Relaxed structures: amorphous Cu75La25

A learned potential made each cell by melting and quenching, and DFT then relaxed it at 0 K.

A cell of the glass, with its volume free (Cu75La25), relaxed in r2SCAN:
100
Lattice="12.1361 0 0 0 12.1361 0 0 0 12.1361" pbc="T T T"
Cu 3.606 9.349 0.033
Cu 9.448 2.248 0.235
Cu 0.835 5.603 0.338
Cu 11.438 7.849 0.386
Cu 3.279 5.108 0.628
Cu 1.841 7.731 0.697
Cu 11.664 1.272 0.918
La 4.436 2.511 1.112
La 7.628 7.118 1.222
Cu 4.429 7.223 1.18
Cu 1.957 0.941 1.333
Cu 11.544 3.643 1.312
Cu 9.239 4.442 1.345
Cu 9.801 9.429 1.31
La 0.867 10.359 1.32
La 6.912 0.137 1.394
Cu 7.029 3.618 1.355
Cu 5.569 9.48 1.495
Cu 3.801 11.303 2.021
Cu 10.052 11.976 2.133
Cu 1.601 3.278 2.293
Cu 5.248 5.212 2.411
Cu 3.273 8.844 2.517
La 10.961 6.294 2.613
La 2.304 5.96 3.132
Cu 7.704 5.01 3.338
Cu 5.539 7.664 3.414
La 9.061 2.313 3.48
Cu 6.017 3.126 3.528
Cu 11.065 10.243 3.493
Cu 0.721 8.542 3.697
Cu 5.113 10.061 3.836
La 8.132 10.106 3.773
La 0.621 0.932 3.946
Cu 11.744 3.787 3.886
Cu 2.313 10.54 3.921
Cu 3.541 3.471 3.999
Cu 7.919 7.234 4.384
La 4.466 0.675 4.534
Cu 10.278 8.147 4.519
Cu 10.306 11.998 5.187
Cu 0.109 6.739 5.386
La 5.606 5.489 5.488
La 3.273 8.322 5.571
Cu 7.98 0.65 5.743
Cu 6.756 2.785 5.756
Cu 10.8 2.332 5.947
La 9.483 5.247 5.897
Cu 6.327 8.453 5.901
Cu 6.316 10.917 5.923
La 1.201 4.106 6.24
Cu 2.394 11.206 6.243
Cu 4.332 3.113 6.437
La 11.905 9.573 6.4
Cu 2.507 1.535 6.619
Cu 8.862 8.209 6.553
Cu 8.723 10.606 6.611
Cu 0.342 0.472 6.821
Cu 4.516 10.239 7.342
Cu 8.499 2.879 7.35
Cu 1.539 6.916 7.498
Cu 3.504 5.451 7.623
Cu 7.151 6.731 7.708
Cu 11.379 6.075 7.778
La 6.064 0.979 7.965
Cu 4.852 7.621 7.962
La 9.985 0.577 8.166
Cu 2.273 9.247 8.189
Cu 10.754 3.589 8.285
Cu 3 3.148 8.493
Cu 0.628 2.231 8.566
Cu 9.994 9.592 8.631
Cu 8.511 4.907 8.749
Cu 9.356 7.208 8.781
La 7.096 9.47 8.929
Cu 1.077 4.88 9.042
La 2.731 12.13 8.985
Cu 0.039 10.865 9.179
La 5.772 4.142 9.305
Cu 4.168 9.466 9.686
La 0.029 7.921 9.845
Cu 8.853 2.716 9.893
Cu 7.352 6.639 10.281
La 3.255 6.75 10.349
Cu 7.31 0.002 10.474
Cu 11.207 2.003 10.554
Cu 5.046 1.085 10.733
Cu 1.841 9.967 10.672
La 10.583 5.081 10.827
Cu 0.749 0.15 11.132
Cu 9.355 8.305 11.082
La 1.737 3.005 11.261
Cu 5.712 8.2 11.326
Cu 5.409 10.787 11.297
Cu 7.101 2.213 11.443
Cu 7.831 4.516 11.415
La 10.012 11.397 11.363
Cu 3.262 11.87 11.842
Cu 5.613 5.474 11.997
Cu 7.573 9.804 12.077

A cell of the glass, with its volume free (Cu75La25), relaxed in r2SCAN:
100
Lattice="12.175 0 0 0 12.175 0 0 0 12.175" pbc="T T T"
La 7.944 1.174 0.13
Cu 5.71 2.932 0.251
Cu 11.337 7.86 0.32
Cu 10.59 3.297 0.991
Cu 8.304 10.64 0.974
Cu 3.525 10.809 0.973
La 7.938 4.547 1.235
Cu 3.355 6.396 1.165
Cu 1.309 12.056 1.251
Cu 0.818 2.605 1.385
Cu 10.565 9.942 1.37
Cu 10.776 5.781 1.603
Cu 5.874 6.851 1.596
La 3.513 1.707 1.759
Cu 4.358 8.667 1.814
La 8.635 7.855 2.023
Cu 4.982 4.518 2.098
La 1.354 9.156 2.147
Cu 2.42 4.408 2.205
Cu 0.99 6.386 2.408
La 10.651 0.408 2.501
Cu 6.243 2.319 2.586
La 5.807 11.307 2.622
Cu 9.256 2.827 3.33
Cu 1 1.091 3.43
Cu 8.471 10.54 3.484
Cu 2.873 11.65 3.53
Cu 11.109 7.132 3.621
Cu 7.898 0.825 3.736
Cu 6.08 8.522 3.655
La 12.021 4.081 3.78
Cu 6.777 6.039 3.775
Cu 10.655 9.568 3.776
Cu 9.277 5.33 3.918
La 3.833 6.495 4.1
Cu 3.758 3.577 4.172
Cu 3.833 9.494 4.22
Cu 4.677 1.297 4.485
Cu 0.992 7.098 4.906
La 6.944 3.423 5.141
Cu 11.31 1.603 5.34
Cu 6.768 10.292 5.302
La 0.737 10.67 5.292
La 8.358 7.834 5.606
Cu 9.834 3.55 5.715
Cu 6.568 0.563 5.809
Cu 11.28 8.374 5.799
Cu 1.858 4.934 5.903
Cu 10.789 5.896 5.919
La 2.012 1.885 6.032
Cu 2.817 8.322 6.203
Cu 5.353 8.425 6.177
Cu 6.098 5.998 6.323
La 9.288 11.734 6.273
Cu 4.18 4.487 6.4
La 4.25 11.188 6.679
Cu 4.85 2.182 6.897
Cu 12.004 3.746 7.013
Cu 11.738 0.828 7.716
Cu 4.084 6.674 7.668
Cu 10.215 7.693 7.792
Cu 6.897 9.848 7.832
Cu 1.471 11.55 7.829
Cu 10.054 2.497 7.904
La 0.688 6.676 7.977
Cu 5.779 4.422 8.271
Cu 6.457 7.379 8.284
Cu 2.058 9.265 8.3
La 8.792 5.265 8.416
La 7.07 1.527 8.722
Cu 4.573 8.924 8.688
La 2.675 4.116 8.85
Cu 4.02 1.12 8.986
Cu 1.593 1.431 8.977
La 11.192 10.14 9.017
Cu 8.425 8.404 9.239
Cu 9.742 0.61 9.407
Cu 11.502 4.142 9.399
Cu 5.586 11.249 9.399
Cu 8.195 10.898 9.749
Cu 2.883 7.442 9.773
Cu 4.953 3.017 10.244
Cu 10.612 7.261 10.21
Cu 9.466 3.022 10.357
Cu 7.198 3.914 10.535
La 2.707 11.078 10.489
Cu 0.854 8.452 10.721
La 5.24 6.026 10.889
Cu 2.782 2.059 11.035
La 11.898 1.546 11.102
Cu 8.221 6.807 11.206
Cu 5.036 0.606 11.337
Cu 10.097 5.121 11.4
Cu 9.338 9.045 11.433
La 6.169 9.368 11.462
Cu 9.949 11.396 11.5
La 0.807 5.467 11.764
Cu 0.018 10.505 11.91
Cu 3.077 8.408 11.969
Cu 3.45 4.108 12.145

A cell of the glass, with its volume free (Cu75La25), relaxed in r2SCAN:
100
Lattice="12.1288 0 0 0 12.1288 0 0 0 12.1288" pbc="T T T"
Cu 10.313 8.086 0.322
Cu 1.877 5.492 0.435
Cu 8.462 0.12 0.523
La 4.437 6.839 0.879
Cu 0.733 7.729 0.859
Cu 10.509 1.654 1.414
Cu 11.441 5.895 1.417
Cu 2.807 9.11 1.369
La 3.568 11.918 1.399
Cu 0.448 0.209 1.799
Cu 5.307 2.143 2.045
La 0.99 3.124 1.972
Cu 6.194 4.506 1.985
La 8.557 6.354 1.996
Cu 6.513 11.919 2
La 6.778 9.166 2.132
Cu 3.706 4.434 2.5
Cu 0.788 9.743 2.468
Cu 10.308 3.911 2.567
Cu 11.049 8.159 2.641
La 10.186 11.023 2.839
La 8.107 1.786 3.147
La 1.737 6.828 3.472
Cu 3.345 2.026 3.561
Cu 5.224 6.327 3.632
Cu 11.253 1.547 3.949
Cu 5.151 0.239 4.006
Cu 7.829 4.629 3.987
Cu 8.912 8.701 4.122
Cu 7.414 11.072 4.301
La 1.94 11.413 4.428
Cu 12.02 3.903 4.614
Cu 2.362 4.102 4.642
La 4.477 9.178 4.559
Cu 7.267 6.929 4.72
Cu 11.913 9.101 4.765
Cu 9.652 3.38 4.906
La 5.306 3.627 4.881
La 10.391 6.285 4.891
Cu 1.364 1.958 5.123
Cu 9.304 0.44 5.478
Cu 3.65 5.975 5.642
Cu 7.088 9.083 5.747
Cu 11.673 11.935 5.731
Cu 3.732 1.157 5.912
Cu 1.089 5.596 6.073
Cu 8.001 2.269 6.401
Cu 5.569 7.181 6.593
La 9.767 9.866 6.84
Cu 0.805 10.049 6.832
Cu 11.966 7.658 6.909
Cu 3.536 10.845 6.871
La 6.369 12.119 6.994
La 11.121 2.318 7.105
La 7.851 5.029 7.123
Cu 1.623 0.445 7.172
Cu 11.4 5.231 7.647
La 2.58 7.719 7.627
Cu 5.669 2.903 7.723
Cu 5.476 9.495 7.69
La 2.572 3.534 7.783
Cu 7.607 8.006 7.88
Cu 9.156 0.411 8.066
Cu 4.789 5.342 8.104
Cu 9.891 7.007 8.155
Cu 3.884 0.925 8.318
Cu 11.806 11.688 8.408
Cu 8.034 2.442 8.909
Cu 11.76 9.108 8.93
Cu 11.998 3.622 9.449
Cu 7.519 9.973 9.4
Cu 1.368 1.431 9.467
Cu 9.686 4.348 9.526
La 2.418 10.677 9.472
Cu 6.496 4.361 9.642
Cu 9.88 10.8 9.631
Cu 8.076 6.349 9.717
Cu 5.822 1.732 9.793
Cu 5.35 11.314 9.8
La 5.424 7.772 9.9
Cu 9.533 8.401 10.048
Cu 7.795 0.166 10.19
Cu 3.004 5.768 10.163
La 0.059 6.377 10.343
Cu 3.686 0.894 10.731
La 10.673 1.314 10.678
Cu 1.493 3.506 11.076
Cu 2.421 8.108 11.152
Cu 9.553 5.929 11.5
La 4.354 3.604 11.672
Cu 6.832 5.707 11.746
Cu 7.792 8.014 11.717
Cu 4.368 9.802 11.742
La 12.127 10.279 11.739
Cu 6.65 10.578 11.727
Cu 1.472 1.034 11.812
Cu 9.035 10.098 11.788
La 8.081 3.073 11.939
Cu 5.959 0.805 11.994
Cu 10.983 3.981 12.074

A cell of the glass, with its volume free (Cu75La25), relaxed in r2SCAN:
100
Lattice="12.1817 0 0 0 12.1817 0 0 0 12.1817" pbc="T T T"
Cu 5.875 0.401 0.183
La 8.866 2.302 0.631
Cu 7.245 4.661 0.66
Cu 3.657 11.205 0.675
Cu 11.539 8.612 0.886
Cu 5.5 2.77 1.014
Cu 11.562 3.94 1.076
Cu 11.856 1.451 1.343
La 2.358 2.707 1.339
Cu 3.897 6.835 1.347
Cu 9.5 7.361 1.406
Cu 7.815 11.792 1.575
Cu 4.709 9.197 1.707
Cu 9.306 9.772 1.782
Cu 1.537 11.836 1.783
Cu 11.693 6.211 2.111
Cu 4.625 4.709 2.209
Cu 9.441 4.932 2.183
La 1.952 8.832 2.414
La 6.785 6.946 2.508
Cu 9.924 0.256 2.633
Cu 2.056 5.625 2.569
Cu 11.69 10.686 2.624
La 4.929 0.037 3.008
Cu 10.427 2.774 3.027
Cu 6.942 9.945 3.025
Cu 11.139 8.364 3.177
Cu 0.313 4.129 3.366
La 7.052 3.233 3.565
Cu 3.852 6.808 3.805
Cu 9.538 6.706 3.854
Cu 7.675 0.2 4.013
Cu 4.957 9.018 4.14
Cu 2.26 11.169 4.072
La 0.382 1.08 4.275
La 9.42 10.014 4.691
La 3.431 3.875 4.819
Cu 9.721 1.177 4.869
Cu 0.204 9.885 4.93
Cu 7.699 5.732 5.091
La 0.344 6.7 5.161
Cu 7.153 8.14 5.24
Cu 2.641 8.889 5.279
Cu 5.452 6.012 5.443
Cu 6.545 10.622 5.476
Cu 5.792 1.279 5.585
Cu 4.12 10.867 5.554
Cu 3.32 0.947 5.653
La 9.815 4.001 5.73
Cu 0.463 3.617 5.757
Cu 3.118 6.524 6.132
Cu 9.34 7.226 6.223
Cu 6.327 3.835 6.444
Cu 11.022 11.794 6.415
Cu 1.545 1.948 7.134
La 4.985 8.533 7.199
La 1.618 11.151 7.174
La 8.186 0.417 7.283
Cu 11.237 1.922 7.307
Cu 8.024 9.266 7.277
Cu 5.293 11.729 7.436
Cu 1.858 8.079 7.478
Cu 4.585 5.404 7.774
Cu 10.82 5.881 7.885
La 10.93 9.019 8.1
La 1.514 4.681 8.213
La 7.531 5.927 8.199
La 4.426 2.314 8.259
Cu 7.291 2.922 8.606
Cu 9.778 3.72 8.692
Cu 10.841 12.155 8.858
Cu 6.665 10.327 8.976
Cu 0.452 7.031 9.14
Cu 3.377 7.017 9.305
Cu 2.016 1.108 9.407
Cu 6.342 0.495 9.548
Cu 8.049 8.396 9.591
Cu 8.996 10.649 9.653
Cu 9.054 1.696 9.849
Cu 1.953 8.898 9.759
Cu 0.733 11.138 9.911
Cu 5.636 7.85 9.965
La 3.944 10.985 10.118
La 11.871 2.433 10.359
Cu 8.087 4.115 10.554
Cu 2.489 3.245 10.652
Cu 12.001 8.78 10.784
Cu 6.399 2.409 10.937
La 4.915 5.117 11.134
La 10.326 5.901 11.063
Cu 7.991 12.171 11.228
Cu 4.057 1.555 11.382
Cu 7.592 6.678 11.377
Cu 9.595 8.713 11.435
Cu 3.733 8.382 11.625
Cu 1.769 0.437 11.72
La 1.405 6.274 11.907
La 6.824 9.582 12.045
Cu 1.602 10.023 11.975
La 10.915 11.374 11.99

A cell of the glass, with its volume free (Cu75La25), relaxed in r2SCAN:
100
Lattice="12.17 0 0 0 12.17 0 0 0 12.17" pbc="T T T"
Cu 9.003 1.233 0.024
La 6.521 5.309 0.146
Cu 9.374 4.771 0.185
Cu 0.584 11.885 0.541
Cu 6.394 1.879 0.838
Cu 4.369 3.284 0.859
Cu 8.434 9.978 0.868
Cu 2.097 1.608 0.998
La 1.797 4.61 0.965
Cu 2.846 11.162 1.029
La 3.805 7.862 1.12
Cu 10.376 11.795 1.103
Cu 8.462 7.443 1.222
Cu 5.46 10.99 1.256
Cu 8.356 2.995 1.516
La 11.267 2.625 1.6
Cu 6.493 8.819 1.816
Cu 1.219 9.166 1.949
La 11.312 6.655 2.204
Cu 8.656 5.201 2.506
Cu 10.293 9.829 2.49
Cu 6.264 3.709 2.588
La 8.015 0.056 2.818
Cu 6.501 6.406 2.808
La 4.276 1.046 2.992
Cu 3.574 10.034 3.062
La 0.723 11.632 3.339
Cu 1.793 2.668 3.481
Cu 5.824 10.377 3.701
Cu 5.063 8.046 3.835
Cu 9.188 3.162 3.908
Cu 1.187 5.071 3.921
Cu 10.517 1.057 4.128
La 4.165 4.971 4.118
La 8.337 8.26 4.134
Cu 11.619 8.921 4.191
Cu 6.945 2.365 4.478
Cu 7.337 4.846 4.571
Cu 9.789 5.513 4.706
La 2.142 8.13 4.815
Cu 10.219 10.876 4.832
Cu 11.831 6.615 5.245
Cu 3.286 11.189 5.177
Cu 6.366 12.103 5.269
Cu 2.28 1.231 5.481
La 11.841 3.228 5.622
Cu 5.966 6.643 5.652
Cu 2.477 3.531 5.983
Cu 8.066 10.502 6.168
Cu 8.869 3.961 6.343
Cu 1.639 5.678 6.369
La 5.035 2.045 6.519
Cu 8.277 6.416 6.468
La 8.904 1.046 6.63
La 5.345 9.487 6.583
Cu 6.594 4.52 6.876
Cu 3.782 6.773 6.862
La 0.384 11.714 6.885
La 10.661 8.704 7.009
Cu 10.715 5.603 7.196
Cu 3.387 11.972 7.441
Cu 2.371 9.694 7.547
Cu 7.886 8.477 7.724
Cu 1.077 7.491 7.767
Cu 6.378 12.005 7.843
Cu 2.102 1.987 7.986
Cu 6.059 6.843 8.083
Cu 10.197 3.241 8.233
La 4.283 4.417 8.596
Cu 8.455 10.792 8.607
Cu 7.029 2.569 8.776
Cu 11.795 1.599 8.958
La 0.799 4.554 9.144
Cu 4.62 10.793 9.116
Cu 4.399 1.264 9.237
La 8.541 5.387 9.177
Cu 10.871 11.209 9.217
Cu 0.511 9.341 9.276
Cu 9.313 1.198 9.592
Cu 11.416 7.118 9.583
La 3.305 7.896 9.651
Cu 9.608 8.92 9.659
La 1.96 12.037 10.208
La 6.88 8.719 10.642
Cu 10.448 3.123 10.73
La 6.693 0.096 10.764
Cu 5.46 2.812 10.842
Cu 3.032 2.718 10.924
Cu 7.955 3.016 11.044
Cu 9.236 11.155 11.015
Cu 11.155 0.613 11.15
Cu 0.632 2.442 11.212
Cu 3.711 5.221 11.27
Cu 9.586 6.989 11.3
Cu 1.068 7.077 11.421
Cu 4.288 10.295 11.413
Cu 11.464 5.332 11.458
Cu 1.879 9.44 11.704
La 11.248 9.279 11.953
Cu 4.243 0.806 12.136

A cell of the glass, with its volume free (Cu75La25), relaxed in r2SCAN:
100
Lattice="12.1669 0 0 0 12.1669 0 0 0 12.1669" pbc="T T T"
Cu 2.987 2.054 0.097
Cu 7.497 3.786 0.051
Cu 5.019 6.279 0.223
Cu 11.571 5.482 0.27
Cu 7.391 1.307 0.354
Cu 11.648 8.159 0.818
Cu 1.556 4.238 0.855
Cu 9.261 5.197 0.895
Cu 8.993 7.797 0.872
Cu 4.356 8.513 0.948
La 7.155 10.326 0.94
Cu 5.124 0.51 0.989
Cu 1.751 9.032 1.198
La 12.091 11.355 1.337
Cu 1.038 1.972 1.538
Cu 9.319 0.328 1.606
Cu 3.389 5.607 1.835
La 5.119 3.272 1.953
Cu 2.945 0.601 2.097
Cu 0.868 6.358 2.123
Cu 11.556 3.963 2.211
Cu 10.023 9.531 2.237
Cu 4.231 10.665 2.327
La 6.582 6.67 2.741
Cu 6.884 0.612 2.755
Cu 11.218 1.571 2.93
La 8.703 2.984 2.897
La 10.277 6.624 3.215
Cu 0.212 8.765 3.239
Cu 2.054 10.673 3.376
La 3.063 7.863 3.5
Cu 8.163 8.938 3.641
Cu 5.819 9.5 3.637
Cu 1.206 0.824 3.818
La 1.817 3.863 3.879
Cu 4.525 5.201 4.233
La 9.233 11.56 4.31
La 4.435 0.786 4.641
Cu 12.049 10.983 4.583
Cu 6.301 3.587 4.759
Cu 11.018 4.288 4.769
Cu 0.595 6.337 4.832
Cu 10.459 9.029 4.813
Cu 8.292 5.085 4.979
Cu 7.373 1.415 5.053
Cu 3.892 10.117 5.097
Cu 5.2 7.785 5.488
Cu 8.016 7.511 5.622
Cu 1.936 11.634 5.675
Cu 3.155 6.28 5.906
Cu 4.007 3.455 6.031
La 11.386 1.7 6.072
La 6.73 10.148 6.296
Cu 8.621 3.163 6.417
La 0.948 8.807 6.363
Cu 2.194 1.761 6.524
Cu 6.187 2.338 6.896
La 5.965 5.431 7.04
Cu 10.661 11.118 6.967
Cu 8.527 0.705 7.072
Cu 9.699 8.882 7.069
Cu 3.893 11.565 7.133
La 10.054 5.918 7.183
Cu 4.003 9.053 7.313
La 1.405 4.625 7.546
Cu 6.069 0.271 8.119
Cu 3.013 7.014 8.183
Cu 7.82 7.858 8.208
Cu 10.431 3.332 8.586
La 1.271 11.623 8.561
Cu 11.387 9.561 8.793
Cu 10.427 0.842 8.856
Cu 0.471 2.238 8.93
Cu 0.667 7.468 8.921
La 3.817 2.133 9.019
Cu 4.775 10.66 9.154
La 8.465 10.726 9.211
Cu 3.73 5.088 9.432
Cu 2.55 9.117 9.364
La 7.722 2.487 9.48
Cu 7.668 5.859 9.508
Cu 11.822 4.888 9.948
La 5.267 7.808 9.905
La 10.347 7.395 10.397
Cu 1.681 3.58 10.617
Cu 5.841 4.673 10.591
Cu 9.419 4.666 10.636
Cu 11.343 11.504 10.576
Cu 6.04 0.018 10.689
Cu 7.837 8.385 10.915
Cu 0.543 9.45 10.945
Cu 1.169 1.001 11.043
Cu 9.186 0.124 11.389
La 1.962 6.722 11.416
Cu 5.409 2.309 11.462
La 10.965 2.515 11.713
Cu 3.747 4.271 11.717
La 3.212 11.057 11.716
Cu 7.402 6.215 11.937
Cu 9.974 9.876 11.886
